Relaxed surfaces of YInSe2 (R-3m)

Miller indices refer to the conventional cell with roughly a = 4.1 Å, c = 22.4 Å. A slab's termination, or an adsorbate's site, needn't be the most stable one. Unless it was free, the lattice is the bulk crystal's, which may come from another functional.

A (0001) slab (2 In, 4 Se and 2 Y atoms), relaxed in r2SCAN+rVV10 with the first 3 atoms held:
8
Lattice="4.1069 0 0 -2.0534 3.5566 0 0 0 28.4237" pbc="T T F"
Y 2.053 1.186 11.487
Se 0 0 13.099
In 0 2.371 15.325
In 0 0 7.782
Se 0 2.371 9.758
Se 2.053 1.186 17.132
Y 0 0 18.977
Se 0 2.371 20.357
